Relaxed crystal structures

Ca2ReAgH6 (Fm-3m), relaxed in r2SCAN:
{"group": "Fm-3m", "cell": {"a": 7.503}, "sites": [["Re", "4a", 0, 0, 0], ["Ag", "4b", 0.5, 0.5, 0.5], ["Ca", "8c", 0.25, 0.25, 0.25], ["H", "24e", 0.2371, 0, 0]]}

CsRbCa2H6 (Fm-3m), relaxed in r2SCAN:
{"group": "Fm-3m", "cell": {"a": 9.118}, "sites": [["Rb", "4a", 0, 0, 0], ["Cs", "4b", 0.5, 0.5, 0.5], ["Ca", "8c", 0.25, 0.25, 0.25], ["H", "24d", 0, 0.25, 0.25]]}

Ca2RuPdH6 (Fm-3m), relaxed in r2SCAN:
{"group": "Fm-3m", "cell": {"a": 7.346}, "sites": [["Ru", "4a", 0, 0, 0], ["Pd", "4b", 0.5, 0.5, 0.5], ["Ca", "8c", 0.25, 0.25, 0.25], ["H", "24e", 0.239, 0, 0]]}

Ca2FePdH6 (Fm-3m), relaxed in r2SCAN:
{"group": "Fm-3m", "cell": {"a": 7.189}, "sites": [["Fe", "4a", 0, 0, 0], ["Pd", "4b", 0.5, 0.5, 0.5], ["Ca", "8c", 0.25, 0.25, 0.25], ["H", "24e", 0.2304, 0, 0]]}

Ca2FeNiH6 (Fm-3m), relaxed in r2SCAN:
{"group": "Fm-3m", "cell": {"a": 6.988}, "sites": [["Fe", "4a", 0, 0, 0], ["Ni", "4b", 0.5, 0.5, 0.5], ["Ca", "8c", 0.25, 0.25, 0.25], ["H", "24e", 0.2452, 0, 0]]}

Ca2BiSbO6 (P21/c), relaxed in r2SCAN:
{"group": "P2_1/n", "cell": {"a": 5.646, "b": 5.922, "c": 8.165, "beta": 89.66}, "sites": [["Bi", "2c", 0, 0.5, 0], ["Sb", "2b", 0.5, 0, 0], ["Ca", "4e", 0.9843, 0.0553, 0.2438], ["O", "4e", 0.1241, 0.4353, 0.2736], ["O", "4e", 0.6665, 0.2807, 0.0768], ["O", "4e", 0.2098, 0.174, 0.946]]}

Ca2FePdH6 (P-3m1), relaxed in r2SCAN:
{"group": "P-3m1", "cell": {"a": 4.796, "c": 5.24}, "sites": [["Fe", "1a", 0, 0, 0], ["Pd", "1b", 0, 0, 0.5], ["Ca", "2d", "1/3", "2/3", 0.7906], ["H", "6i", 0.1567, 0.8433, 0.1768]]}

Ca2FePdH6 (C2/m), relaxed in r2SCAN:
{"group": "C2/m", "cell": {"a": 8.281, "b": 4.816, "c": 5.335, "beta": 91.3}, "sites": [["Fe", "2a", 0, 0, 0], ["Pd", "2c", 0, 0, 0.5], ["Ca", "4i", 0.339, 0, 0.2123], ["H", "4i", 0.8659, 0, 0.2202], ["H", "8j", 0.097, 0.2392, 0.142]]}

Ca2FePdH6 (P4/mmm), relaxed in r2SCAN:
{"group": "P4/mmm", "cell": {"a": 3.52, "c": 7.616}, "sites": [["Fe", "1a", 0, 0, 0], ["Pd", "1b", 0, 0, 0.5], ["Ca", "2h", 0.5, 0.5, 0.2347], ["H", "2f", 0, 0.5, 0], ["H", "2e", 0, 0.5, 0.5], ["H", "2g", 0, 0, 0.2153]]}
